Relaxed point defects in Pb2ZrTiO6 (I4mm)

Each is one defect in a periodic cell, named by the atoms that it adds and removes. Nearby atoms may have rearranged, and its site needn't be the most stable one. Unless it was free, the lattice is the bulk crystal's, which may come from another functional.

Zr in place of one O atom (O35Pb12Ti6Zr7, charge +3, atomic moments summing to 0.8 μB), relaxed in r2SCAN:
60
Lattice="8.5179 2.8393 -4.2139 -2.8393 8.5179 -4.2139 2.8393 8.5179 4.2139" pbc="T T T"
O 4.148 9.97 -6.915
Zr 5.622 11.395 -6.622
O 2.872 8.586 -4.722
O 5.473 11.492 -4.648
O 5.647 5.694 -4.502
Pb 5.936 14.371 -4.514
Pb 8.436 5.701 -4.28
Pb -0.159 8.319 -4.3
Pb 5.772 8.31 -4.337
Pb 2.74 11.26 -4.329
Pb 8.341 17.205 -4.235
Ti 5.892 11.361 -2.824
O 7.225 4.488 -2.668
O -1.47 7.065 -2.689
O 4.507 9.734 -2.713
O 7.316 10.198 -2.707
O 4.431 15.552 -2.704
O 7.118 15.773 -2.683
O 7.001 7.223 -2.59
Zr 2.857 8.302 -2.627
O -1.293 9.913 -2.606
O 1.524 10.078 -2.574
O 1.379 12.806 -2.594
O 6.838 12.984 -2.65
O 1.412 4.381 -2.49
O 4.272 6.897 -2.534
O 1.198 7.177 -2.479
Zr 8.625 8.571 -2.509
Ti 0.002 11.274 -2.503
O 4.452 4.141 -2.424
Ti 5.667 5.579 -2.368
Zr 2.892 14.168 -2.358
Ti 0.023 5.697 -2.297
Ti 5.695 17.048 -2.333
Zr 2.843 2.832 -2.218
Zr 8.428 14.173 -2.235
O 4.208 12.283 -2.017
Zr 4.247 10.439 -0.82
O 2.974 8.746 -0.593
O -0.105 5.682 -0.478
O 8.491 8.58 -0.474
O -0.064 11.41 -0.509
O 5.798 5.67 -0.441
O 2.918 2.82 -0.271
Pb 0.379 8.599 -0.254
Pb 5.566 13.634 -0.288
O 2.81 14.2 -0.348
Pb 6.09 8.102 -0.211
Pb 8.177 11.167 -0.17
Pb 2.067 11.894 -0.123
Pb 3.039 5.702 -0.049
O 4.248 10.033 1.283
O 1.653 7.172 1.399
O 1.433 4.17 1.548
O 4.372 7.205 1.56
O 7.106 9.837 1.628
O 1.401 9.911 1.57
O 1.35 12.878 1.69
Ti 2.927 8.601 1.783
O 3.005 8.626 3.601

Zr in place of one O atom (O35Pb12Ti6Zr7, charge +5, atomic moments summing to 0.7 μB), relaxed in r2SCAN:
60
Lattice="8.5179 2.8393 -4.2139 -2.8393 8.5179 -4.2139 2.8393 8.5179 4.2139" pbc="T T T"
O 4.207 9.852 -6.529
Zr 5.686 11.343 -6.35
O 5.615 5.652 -4.747
O 2.828 8.372 -4.623
Pb 5.584 8.306 -4.525
Pb 8.405 5.326 -4.366
O 5.93 11.155 -4.402
Pb 2.539 11.396 -4.438
Pb 5.67 14.527 -4.377
Pb -0.176 8.525 -4.269
O -1.472 7.015 -2.734
O 6.88 7.152 -2.726
Zr 8.641 8.267 -2.679
O 4.154 12.609 -2.681
O 1.313 12.727 -2.731
Zr 8.52 14.245 -2.658
O 7.017 15.673 -2.742
O 4.319 4.183 -2.593
O 1.316 4.304 -2.58
O 7.131 4.331 -2.622
O 4.173 6.872 -2.56
O 1.299 7.082 -2.587
O -1.305 9.828 -2.619
O 1.494 10.01 -2.599
Ti 5.463 11.43 -2.571
O 4.344 15.56 -2.601
O 4.62 9.746 -2.515
Zr 2.766 14.219 -2.478
Zr 2.935 8.55 -2.396
Ti 0.036 11.29 -2.43
O 7.112 12.582 -2.427
Zr 2.738 2.796 -2.294
Ti -0.048 5.703 -2.311
Ti 5.708 5.737 -2.322
Ti 5.62 17.037 -2.226
O 8.285 8.376 -0.646
O 5.662 5.668 -0.503
O -0.242 5.84 -0.495
O -0.008 11.331 -0.549
O 5.721 11.34 -0.538
O 2.882 2.685 -0.358
O 2.742 8.387 -0.411
Zr 7.404 12.461 -0.379
O 2.821 14.154 -0.442
Pb 2.998 5.851 -0.306
Pb 0.249 8.554 -0.273
Pb 9.338 10.436 -0.348
Pb 5.829 8.618 -0.154
Pb 0.324 14.146 -0.201
Pb 2.909 11.447 -0.108
Pb 5.188 14.479 -0.133
O 4.202 9.897 1.421
O 1.386 4.004 1.541
O 1.306 7.14 1.544
O 4.139 7.092 1.503
O 1.485 9.922 1.478
O 7.095 9.794 1.61
O 1.439 12.835 1.558
Ti 2.88 8.567 1.655
O 2.966 8.61 3.565

Zr in place of one O atom (O35Pb12Ti6Zr7, charge -1, atomic moments summing to 0.8 μB), loosely relaxed in r2SCAN:
60
Lattice="8.5179 2.8393 -4.2139 -2.8393 8.5179 -4.2139 2.8393 8.5179 4.2139" pbc="T T T"
O 4.384 9.724 -6.818
Zr 5.61 11.337 -6.723
O 1.71 10.066 -6.366
O 5.714 11.215 -4.717
O 3.106 8.503 -4.581
O 5.771 5.77 -4.536
Pb 5.744 14.272 -4.522
Pb 5.817 8.522 -4.366
Pb 2.702 11.423 -4.352
Pb 8.346 5.657 -4.261
Pb -0.036 8.418 -4.272
Pb 8.257 17.03 -4.299
O -1.323 7.158 -2.756
Ti 5.723 11.494 -2.814
O 4.481 13.003 -2.833
O 4.204 4.326 -2.734
O 7.174 7.095 -2.709
O -1.419 10.051 -2.714
O 6.98 15.569 -2.743
O 1.35 7.086 -2.581
Zr 8.613 8.637 -2.598
O 1.299 9.871 -2.613
O 6.975 9.93 -2.625
O 4.194 10.129 -2.562
O 7.102 4.405 -2.492
Ti 5.559 5.571 -2.537
Zr 2.85 8.434 -2.528
Ti -0.042 11.361 -2.465
O 7.193 12.645 -2.538
Zr 2.824 14.277 -2.479
Ti 0.008 5.705 -2.371
O 4.474 7.127 -2.423
O 1.567 12.599 -2.374
O 1.343 4.352 -2.339
Zr 8.477 14.209 -2.308
Zr 2.824 2.874 -2.202
O 4.237 15.854 -2.241
Ti 5.678 17.072 -2.156
Zr 4.679 10.064 -0.554
O 5.224 5.283 -0.465
O -0.133 5.791 -0.519
O 8.591 8.597 -0.514
O 2.973 8.658 -0.46
O 0.018 11.312 -0.484
Pb 6.364 7.803 -0.421
Pb 5.399 13.595 -0.375
O 2.94 14.086 -0.406
Pb 7.867 11.041 -0.281
Pb 2.363 11.771 -0.275
O 3.023 3.027 -0.229
Pb 2.961 5.79 -0.234
Pb 0.249 8.737 -0.24
O 1.445 7.326 1.439
O 4.328 9.911 1.535
O 1.574 4.324 1.61
O 4.119 7.074 1.588
O 1.522 10.006 1.558
O 1.354 12.93 1.589
Ti 2.844 8.585 1.832
O 2.9 8.597 3.664

Ti in place of one O atom (O35Pb12Ti7Zr6, charge +2, atomic moments summing to 1.6 μB), loosely relaxed in r2SCAN:
60
Lattice="8.5179 2.8393 -4.2139 -2.8393 8.5179 -4.2139 2.8393 8.5179 4.2139" pbc="T T T"
Zr 5.785 11.406 -7.022
O 4.281 10.006 -6.612
O 2.884 8.599 -4.717
Ti 4.29 10.014 -4.679
O 5.592 5.671 -4.639
Pb 6.203 8.052 -4.636
Pb 5.492 13.605 -4.559
Pb 8.1 11.125 -4.481
Pb 2.314 11.845 -4.539
Pb 0.294 8.641 -4.43
Pb 3.022 5.791 -4.273
O 4.347 10.017 -2.751
O 1.346 4.284 -2.651
O 7.092 4.343 -2.718
O 1.452 7.082 -2.749
O 7.122 7.068 -2.665
O 4.335 4.284 -2.588
O 4.3 7.039 -2.6
O -1.282 7.141 -2.634
O 1.323 9.982 -2.605
O 7.1 10.023 -2.564
O -1.424 10.09 -2.553
O 7.026 12.687 -2.638
O 1.344 12.791 -2.631
O 7.127 15.73 -2.564
Ti 0.082 5.735 -2.524
O 4.337 12.75 -2.532
Zr 8.458 14.105 -2.465
O 4.255 15.743 -2.503
Ti 5.664 16.938 -2.54
Zr 2.789 2.819 -2.429
Ti 5.721 5.737 -2.429
Zr 2.851 8.555 -2.34
Ti 0.008 11.373 -2.321
Zr 2.882 14.199 -2.303
Zr 8.522 8.568 -2.23
Ti 5.69 11.378 -2.219
O 0.02 5.75 -0.579
O 5.774 5.623 -0.532
O 0.06 11.481 -0.479
O 2.774 2.792 -0.393
O 2.945 8.546 -0.39
O 5.724 11.342 -0.423
O 8.638 8.645 -0.263
O 2.743 14.169 -0.349
Pb 0.201 2.995 -0.113
Pb 0.069 14.015 -0.111
Pb 2.732 5.804 -0.026
Pb 5.536 8.433 -0.032
Pb 2.777 11.351 -0.03
Pb 8.429 11.409 -0.005
O 1.471 4.281 1.535
O 1.488 7.121 1.531
O 4.238 7.12 1.489
O 4.255 9.848 1.537
O 1.533 9.959 1.565
O 7.182 9.951 1.627
O 1.423 12.862 1.623
Ti 2.776 8.531 1.745
O 2.831 8.485 3.619

Ti in place of one O atom (O35Pb12Ti7Zr6, charge +4, atomic moments summing to 1.3 μB), loosely relaxed in r2SCAN:
60
Lattice="8.5179 2.8393 -4.2139 -2.8393 8.5179 -4.2139 2.8393 8.5179 4.2139" pbc="T T T"
Zr 5.771 11.42 -6.964
O 4.245 9.954 -6.62
O 2.811 8.585 -4.718
Ti 4.159 9.825 -4.729
O 5.617 5.626 -4.628
Pb 6.256 8.043 -4.613
Pb 2.35 11.876 -4.494
Pb 0.24 8.718 -4.359
Pb 5.492 13.982 -4.415
Pb 2.966 5.762 -4.223
O 4.353 9.995 -2.838
O 7.001 12.688 -2.79
O 1.382 4.31 -2.663
O 1.42 7.098 -2.665
O 7.088 10.035 -2.714
O 4.324 12.733 -2.675
O 4.309 15.63 -2.687
Ti 5.612 16.946 -2.687
O 4.335 4.275 -2.605
O 7.061 4.292 -2.611
O 4.286 7.035 -2.613
O 7.119 7.049 -2.642
O 1.347 9.993 -2.589
O 1.351 12.799 -2.633
O 7.083 15.707 -2.599
Zr 2.813 2.819 -2.462
Ti 0.08 5.75 -2.472
O -1.372 7.066 -2.522
O -1.387 10.046 -2.538
Ti 5.709 5.739 -2.408
Zr 8.442 14.133 -2.445
Zr 2.847 8.549 -2.296
Zr 8.525 8.577 -2.32
Ti 0.007 11.383 -2.286
Ti 5.692 11.371 -2.277
Zr 2.861 14.202 -2.267
O 0.062 5.646 -0.536
O 5.737 5.68 -0.528
O 5.716 11.354 -0.489
O 0.054 11.484 -0.47
O 2.821 2.788 -0.421
O 2.929 8.533 -0.357
O 8.618 8.61 -0.335
O 2.767 14.184 -0.315
Pb 0.275 2.987 -0.134
Pb -0.017 8.431 -0.095
Pb 5.528 8.427 -0.06
Pb 0.103 14.065 -0.069
Pb 2.767 5.778 -0.038
Pb 2.775 11.387 0.007
Pb 8.495 11.527 -0.039
O 1.474 4.258 1.545
O 1.477 7.139 1.48
O 1.428 9.86 1.521
O 4.251 7.153 1.551
O 4.183 9.902 1.571
O 7.123 9.864 1.591
O 1.444 12.804 1.641
Ti 2.824 8.537 1.794
O 2.794 8.482 3.676

Ti in place of one O atom (O35Pb12Ti7Zr6, charge +6), loosely relaxed in r2SCAN:
60
Lattice="8.5179 2.8393 -4.2139 -2.8393 8.5179 -4.2139 2.8393 8.5179 4.2139" pbc="T T T"
O 4.255 9.923 -6.892
Zr 5.678 11.358 -6.432
O 2.91 8.599 -4.81
Pb 5.402 8.257 -4.476
Pb 2.614 11.15 -4.352
O 5.793 11.412 -4.435
Pb 5.791 14.484 -4.42
Pb -0.226 8.598 -4.275
Ti 3.86 4.775 -3.955
O 4.193 6.689 -2.912
O 1.66 4.416 -2.782
O 1.287 7.148 -2.782
O 6.923 7.146 -2.784
O -1.327 9.852 -2.654
O 4.273 15.646 -2.656
O 7.205 4.425 -2.598
O -1.412 6.986 -2.618
O 4.496 9.723 -2.569
O 1.478 9.981 -2.586
Ti 5.58 11.182 -2.567
O 1.258 12.708 -2.634
Zr 2.744 14.087 -2.583
Zr 8.723 14.316 -2.641
O 7.066 15.587 -2.634
Ti 5.734 17.197 -2.61
Zr 8.464 8.554 -2.472
O 7.291 10.302 -2.498
O 4.258 12.602 -2.536
O 4.492 4.115 -2.395
Ti 0.053 5.73 -2.351
Zr 2.826 8.438 -2.358
Ti -0.028 11.327 -2.348
Zr 2.772 2.73 -2.242
Ti 5.843 5.705 -2.239
O 8.176 13.796 -0.671
Pb 4.966 14.952 -0.709
O 5.986 11.811 -0.581
O 0.167 5.749 -0.522
O 5.775 5.819 -0.473
O -0.102 11.186 -0.46
Pb 8.85 11.231 -0.541
O 2.774 14.162 -0.512
O 2.73 8.3 -0.403
O 8.464 8.422 -0.412
O 2.832 2.719 -0.3
Pb 0.167 14.467 -0.288
Pb 0.144 8.495 -0.246
Pb 3.147 11.689 -0.247
Pb 2.733 5.708 -0.114
Pb 0.045 2.778 0.002
Pb 5.726 8.501 -0.013
O 4.242 7.154 1.528
O 4.146 9.931 1.478
O 1.236 9.661 1.609
O 7.085 9.843 1.563
O 1.694 12.715 1.636
O 1.298 4.038 1.658
O 1.572 6.956 1.695
Ti 2.865 8.509 1.721
O 2.898 8.453 3.638

Ti in place of one O atom (O35Pb12Ti7Zr6, charge -2), loosely relaxed in r2SCAN:
60
Lattice="8.5179 2.8393 -4.2139 -2.8393 8.5179 -4.2139 2.8393 8.5179 4.2139" pbc="T T T"
O 4.114 9.927 -6.519
Zr 5.657 11.371 -6.544
O 5.623 5.571 -4.728
O 2.814 8.372 -4.696
O 5.673 11.339 -4.598
Pb -0.095 8.647 -4.308
Pb 5.577 8.545 -4.242
Pb 2.963 11.257 -4.231
Pb 8.397 11.444 -4.182
Pb 5.779 14.138 -4.196
O 1.312 12.751 -2.827
O 7.114 15.778 -2.774
O -1.476 7.002 -2.7
O 7.006 7.059 -2.714
O 4.283 9.932 -2.683
O 7.016 9.887 -2.745
O 1.406 10.005 -2.713
O 4.214 12.667 -2.698
O 1.28 4.24 -2.621
O 4.316 4.263 -2.595
O 7.118 4.358 -2.649
O 1.309 7.017 -2.561
O 4.318 7.047 -2.636
O -1.349 9.932 -2.596
Zr 8.411 14.127 -2.577
O 4.392 15.509 -2.59
Ti 5.859 11.54 -2.516
Zr 2.774 14.19 -2.536
Zr 8.479 8.449 -2.421
Zr 2.818 8.49 -2.373
Ti 0.007 11.375 -2.442
Ti 5.678 17.08 -2.381
Zr 2.81 2.845 -2.336
Ti -0.052 5.665 -2.293
Ti 5.695 5.707 -2.318
O 0.101 11.434 -0.594
O -0.015 5.592 -0.486
O 5.654 5.715 -0.523
O 5.825 11.376 -0.487
O 2.72 14.096 -0.507
O 2.661 2.684 -0.393
O 2.884 8.414 -0.414
O 8.397 8.645 -0.402
Pb 9.219 10.891 -0.379
Pb 5.184 14.549 -0.403
Ti 7.202 12.693 -0.327
Pb 5.801 8.687 -0.171
Pb -0.031 2.771 -0.101
Pb 2.75 5.839 -0.106
Pb 2.824 11.521 -0.101
Pb 0.172 14.168 -0.101
O 4.285 9.942 1.292
O 1.44 4.204 1.536
O 4.231 7.16 1.497
O 1.592 9.992 1.463
O 1.423 12.805 1.542
O 1.443 7.169 1.582
Ti 2.938 8.641 1.635
O 6.977 9.741 1.698
O 3.144 8.776 3.52

Ti in place of one O atom (O35Pb12Ti7Zr6, charge +3, atomic moments summing to 0.9 μB), loosely relaxed in r2SCAN:
60
Lattice="8.5179 2.8393 -4.2139 -2.8393 8.5179 -4.2139 2.8393 8.5179 4.2139" pbc="T T T"
Zr 5.795 11.414 -6.953
O 4.239 10.013 -6.607
O 2.843 8.642 -4.698
Ti 4.198 9.921 -4.712
O 5.6 5.654 -4.635
Pb 6.272 8.07 -4.636
Pb 2.32 11.872 -4.523
Pb 5.48 13.611 -4.533
Pb 0.27 8.729 -4.411
Pb 3 5.774 -4.257
Pb 8.417 11.21 -4.303
O 4.349 9.994 -2.809
O 1.384 4.316 -2.69
O 7.078 4.341 -2.72
O 1.424 7.103 -2.708
O 7.116 7.062 -2.659
O 7.098 10.006 -2.674
O 7.024 12.674 -2.666
O 4.338 4.28 -2.616
O 4.285 7.038 -2.609
O -1.372 7.062 -2.562
O 1.339 9.998 -2.597
O -1.385 10.068 -2.61
O 1.349 12.794 -2.631
O 4.271 15.705 -2.555
Ti 5.627 16.939 -2.634
Zr 2.816 2.82 -2.485
Ti 0.1 5.745 -2.503
O 4.324 12.743 -2.531
Zr 8.432 14.142 -2.458
O 7.126 15.768 -2.529
Ti 5.719 5.752 -2.433
Zr 8.525 8.549 -2.258
Zr 2.845 8.559 -2.313
Ti 0.014 11.392 -2.292
Ti 5.687 11.358 -2.264
Zr 2.882 14.205 -2.28
O 0.065 5.687 -0.569
O 5.755 5.636 -0.538
O 5.68 11.274 -0.464
O 0.038 11.466 -0.474
O 2.822 2.809 -0.435
O 2.927 8.547 -0.37
O 8.628 8.648 -0.287
O 2.729 14.182 -0.328
Pb 0.257 2.979 -0.136
Pb 8.523 11.511 -0.054
Pb 0.114 14.083 -0.075
Pb 2.747 5.796 -0.029
Pb 5.536 8.431 -0.037
Pb 2.772 11.377 -0.011
O 1.476 4.268 1.53
O 1.451 7.134 1.475
O 4.223 7.135 1.529
O 1.436 9.877 1.535
O 4.192 9.883 1.596
O 7.134 9.893 1.628
O 1.456 12.805 1.628
Ti 2.804 8.538 1.79
O 2.75 8.447 3.66

Ti in place of one O atom (O35Pb12Ti7Zr6, charge +5, atomic moments summing to 0.8 μB), loosely relaxed in r2SCAN:
60
Lattice="8.5179 2.8393 -4.2139 -2.8393 8.5179 -4.2139 2.8393 8.5179 4.2139" pbc="T T T"
Zr 5.771 11.422 -7.05
O 4.293 9.975 -6.522
O 2.771 8.493 -4.701
Ti 4.066 9.692 -4.706
O 5.621 5.61 -4.63
Pb 6.247 8.017 -4.604
Pb 2.376 11.869 -4.484
Pb 5.533 14.117 -4.401
Pb 0.216 8.712 -4.336
Pb 2.954 5.749 -4.198
O 4.353 10.003 -2.873
O 6.992 12.687 -2.854
O 7.059 10.049 -2.768
O 4.337 12.715 -2.765
O 4.313 15.632 -2.723
Ti 5.598 16.949 -2.743
O 1.372 4.302 -2.638
O 4.331 4.287 -2.596
O 4.289 7.045 -2.602
O 7.117 7.048 -2.639
O 1.413 7.092 -2.621
O 1.354 9.986 -2.593
O 1.354 12.801 -2.614
O 7.066 15.698 -2.639
O 7.065 4.256 -2.518
Ti 0.066 5.749 -2.459
O -1.383 7.077 -2.484
O -1.386 10.023 -2.493
Zr 2.813 2.818 -2.438
Ti 5.708 5.742 -2.375
Zr 8.517 8.6 -2.365
Zr 8.443 14.128 -2.448
Zr 2.83 8.531 -2.262
Ti 0.002 11.375 -2.291
Ti 5.702 11.385 -2.265
Zr 2.864 14.195 -2.277
O 0.054 5.616 -0.522
O 5.72 5.712 -0.512
O 5.751 11.397 -0.485
O 0.066 11.494 -0.473
O 2.805 2.78 -0.402
O 8.612 8.63 -0.362
O 2.932 8.536 -0.335
O 2.78 14.182 -0.314
Pb 0.276 3.016 -0.142
Pb 5.519 8.42 -0.075
Pb 0.032 8.464 -0.112
Pb 0.124 14.027 -0.104
Pb 2.783 5.748 -0.03
Pb 2.78 11.408 0.008
Pb 8.462 11.563 -0.028
O 1.48 7.148 1.47
O 1.429 9.864 1.505
O 1.47 4.259 1.559
O 4.262 7.152 1.553
O 4.199 9.901 1.551
O 7.159 9.881 1.61
O 1.432 12.806 1.638
Ti 2.834 8.541 1.756
O 2.823 8.52 3.649

Ti in place of one O atom (O35Pb12Ti7Zr6, charge -1, atomic moments summing to 0.9 μB), loosely relaxed in r2SCAN:
60
Lattice="8.5179 2.8393 -4.2139 -2.8393 8.5179 -4.2139 2.8393 8.5179 4.2139" pbc="T T T"
Zr 5.657 11.376 -6.512
O 4.089 9.947 -6.365
O 5.551 5.567 -4.839
O 2.766 8.335 -4.676
O 5.743 11.417 -4.57
Pb -0.094 8.686 -4.335
Pb 5.569 8.47 -4.231
Pb 2.855 11.27 -4.24
Pb 5.782 14.146 -4.078
Pb 8.416 11.443 -4.044
O 4.351 4.247 -2.801
O 7.01 6.987 -2.754
O 7.155 15.839 -2.764
O 7.113 4.325 -2.706
O -1.475 7.022 -2.711
O 6.946 9.795 -2.698
O 4.249 9.92 -2.712
O -1.375 9.957 -2.689
O 1.389 10.004 -2.686
O 4.142 12.624 -2.668
O 1.277 12.746 -2.707
O 1.328 4.285 -2.632
O 1.321 7.043 -2.585
O 4.316 7.035 -2.645
Zr 8.6 14.336 -2.621
O 4.402 15.491 -2.567
Ti 5.727 11.412 -2.534
Zr 2.766 14.194 -2.537
Zr 2.858 2.883 -2.363
Ti 5.66 5.644 -2.35
Zr 8.448 8.41 -2.405
Ti -0.013 11.36 -2.408
Ti -0.017 5.727 -2.281
Zr 2.814 8.492 -2.349
Ti 5.695 17.085 -2.334
Ti 7.163 12.621 -0.606
O 5.614 5.607 -0.55
O 0.009 5.652 -0.48
O -0.029 11.326 -0.549
O 5.726 11.332 -0.467
O 2.812 14.164 -0.5
O 2.772 2.749 -0.41
O 2.866 8.42 -0.396
O 8.388 8.587 -0.391
Pb 5.184 14.543 -0.351
Pb 9.234 10.86 -0.335
Pb 5.832 8.703 -0.154
Pb 0.17 14.361 -0.195
Pb 0 2.744 -0.083
Pb 2.724 5.814 -0.053
Pb 2.993 11.546 -0.148
O 4.306 9.953 1.338
O 1.428 4.188 1.529
O 4.208 7.142 1.503
O 1.617 10.024 1.464
O 1.512 12.858 1.539
O 1.419 7.159 1.618
Ti 2.944 8.664 1.628
O 7.01 9.748 1.673
O 3.139 8.749 3.503

Ti in place of one Pb atom (O36Pb11Ti7Zr6, charge +2), loosely relaxed in r2SCAN:
60
Lattice="8.5179 2.8393 -4.2139 -2.8393 8.5179 -4.2139 2.8393 8.5179 4.2139" pbc="T T T"
O 4.134 9.983 -6.771
Zr 5.712 11.291 -6.661
O 6.799 5.667 -4.758
O 2.695 8.541 -4.76
O 5.818 11.3 -4.671
Pb 0.056 8.446 -4.379
Pb 2.954 11.322 -4.394
Pb 5.726 8.742 -4.33
Pb 5.839 14.216 -4.185
Ti 8.163 5.678 -3.454
O -1.682 10.127 -2.979
O 4.377 4.283 -2.754
O -1.333 7.083 -2.765
O 4.36 7.058 -2.769
O 4.24 10.016 -2.774
O 1.395 4.292 -2.67
O 1.419 6.994 -2.651
O 4.282 12.717 -2.729
O 4.313 15.656 -2.707
O 6.942 9.892 -2.584
O 7.118 12.754 -2.559
O 7.133 15.652 -2.569
O 7.122 4.411 -2.491
O 7.117 6.945 -2.503
O 1.178 9.856 -2.546
Ti -0.039 11.37 -2.529
O 1.188 12.813 -2.501
Ti -0.012 5.662 -2.374
Zr 2.836 8.526 -2.44
Zr 8.513 8.592 -2.403
Ti 5.704 11.407 -2.371
Zr 2.811 14.184 -2.423
Ti 5.666 16.994 -2.381
Zr 2.856 2.846 -2.308
Zr 8.707 14.203 -2.325
Ti 5.521 5.691 -2.24
O -0.165 5.702 -0.574
O -0.246 11.299 -0.643
O 5.592 11.361 -0.558
O 5.432 5.664 -0.462
O 2.966 8.393 -0.485
O 3.031 14.241 -0.468
O 3.071 2.818 -0.382
O 8.7 8.568 -0.43
Pb 0.052 8.699 -0.223
Pb 0.002 14.093 -0.171
Pb 2.776 5.859 -0.125
Pb 8.522 11.161 -0.091
Pb 2.965 11.367 -0.105
Pb 5.475 14.161 -0.115
Pb 5.591 8.586 -0.04
O 1.159 4.072 1.291
O 1.466 9.875 1.295
O 1.475 12.837 1.296
O 1.473 7.12 1.487
O 7.123 9.88 1.464
O 4.222 7.188 1.619
O 4.216 9.917 1.551
Ti 2.83 8.542 1.856
O 2.647 8.489 3.651

Ti in place of one Pb atom (O36Pb11Ti7Zr6, charge +1, atomic moments summing to 0.9 μB), loosely relaxed in r2SCAN:
60
Lattice="8.5179 2.8393 -4.2139 -2.8393 8.5179 -4.2139 2.8393 8.5179 4.2139" pbc="T T T"
O 4.23 9.891 -6.862
Zr 5.672 11.335 -6.587
O 2.756 8.537 -4.77
O 6.528 5.653 -4.703
O 5.828 11.326 -4.632
Pb -0.047 8.55 -4.324
Pb 5.696 8.662 -4.286
Pb 2.708 11.356 -4.278
Pb 5.785 14.232 -4.199
Ti 8.205 5.66 -3.618
O -1.564 10.072 -2.912
O 4.364 4.29 -2.779
O 4.362 7.057 -2.802
O 1.377 4.276 -2.69
O -1.333 7.101 -2.747
O 4.283 9.996 -2.725
O 4.324 12.751 -2.699
O 4.314 15.657 -2.717
O 1.436 6.979 -2.635
O 1.264 9.897 -2.613
O 7.01 9.923 -2.626
O 1.324 12.712 -2.584
O 7.148 12.725 -2.572
O 7.105 15.621 -2.567
O 7.097 4.356 -2.517
O 7.101 6.979 -2.542
Ti -0.077 11.378 -2.466
Zr 2.843 2.857 -2.368
Ti -0.017 5.67 -2.39
Zr 2.835 8.517 -2.437
Zr 8.508 8.539 -2.39
Ti 5.679 11.394 -2.387
Zr 2.808 14.203 -2.412
Ti 5.66 17.01 -2.384
Ti 5.585 5.688 -2.29
Zr 8.663 14.201 -2.337
O -0.121 5.639 -0.577
O -0.186 11.331 -0.625
O 5.637 11.335 -0.56
O 5.484 5.679 -0.497
O 2.981 8.386 -0.483
O 2.998 14.216 -0.457
O 3.039 2.8 -0.434
O 8.675 8.504 -0.434
Pb 2.779 5.863 -0.125
Pb -0.023 8.606 -0.112
Pb 5.59 8.58 -0.066
Pb 8.513 11.263 -0.068
Pb 2.895 11.413 -0.128
Pb -0.053 14.191 -0.083
Pb 5.483 14.198 -0.114
O 1.266 4.086 1.325
O 1.493 9.893 1.305
O 1.464 12.845 1.322
O 1.465 7.128 1.486
O 4.257 9.88 1.528
O 7.173 9.903 1.467
O 4.197 7.152 1.626
Ti 2.833 8.562 1.839
O 2.707 8.596 3.643

Pb in place of one O atom (O35Pb13Ti6Zr6, charge +2), loosely relaxed in r2SCAN:
60
Lattice="8.5179 2.8393 -4.2139 -2.8393 8.5179 -4.2139 2.8393 8.5179 4.2139" pbc="T T T"
Zr 5.802 11.463 -7.118
O 4.279 9.908 -6.868
O 2.565 8.195 -4.763
O 5.655 5.634 -4.644
Pb 4.672 10.415 -4.601
Pb 6.02 7.892 -4.498
Pb 2.171 11.729 -4.454
Pb 0.248 8.519 -4.372
Pb 2.845 5.82 -4.266
Pb 5.559 14.086 -4.33
Pb 8.452 16.918 -4.238
O 7.047 12.705 -2.831
O 4.307 15.624 -2.773
O 4.353 7.061 -2.687
O 7.093 7.051 -2.652
O 1.373 9.988 -2.675
O 1.295 4.237 -2.599
O 7.084 4.287 -2.634
O 1.432 7.044 -2.564
O -1.351 7.085 -2.635
O 7.086 10.079 -2.609
O 1.378 12.741 -2.582
O 4.39 12.752 -2.61
O 7.076 15.653 -2.622
O 4.344 4.262 -2.468
Ti 0.021 5.748 -2.459
Zr 2.965 8.662 -2.518
O -1.364 10.014 -2.472
Zr 8.499 14.099 -2.457
Ti 5.611 16.953 -2.46
Zr 2.756 2.815 -2.443
Ti 5.706 5.624 -2.358
Zr 8.497 8.585 -2.301
Ti -0.055 11.393 -2.295
Zr 2.838 14.202 -2.337
Ti 5.75 11.439 -2.077
O 4.431 10.074 -2.002
O -0.013 5.604 -0.534
O 5.726 5.652 -0.512
O 2.912 8.361 -0.497
O 0.032 11.444 -0.484
O 2.747 2.791 -0.388
O 2.906 14.243 -0.366
O 8.585 8.593 -0.342
O 5.953 11.559 -0.313
Pb 0.244 3.11 -0.171
Pb 2.72 5.957 -0.221
Pb -0.103 8.438 -0.169
Pb 5.497 8.438 -0.214
Pb 2.757 11.397 -0.127
Pb 8.482 11.313 0.043
O 1.456 7.133 1.436
O 1.475 9.877 1.389
O 4.221 9.877 1.376
O 4.233 7.134 1.494
O 1.436 4.227 1.589
O 1.396 12.835 1.589
Ti 2.83 8.522 1.667
O 7.181 9.915 1.699
O 2.828 8.546 3.53
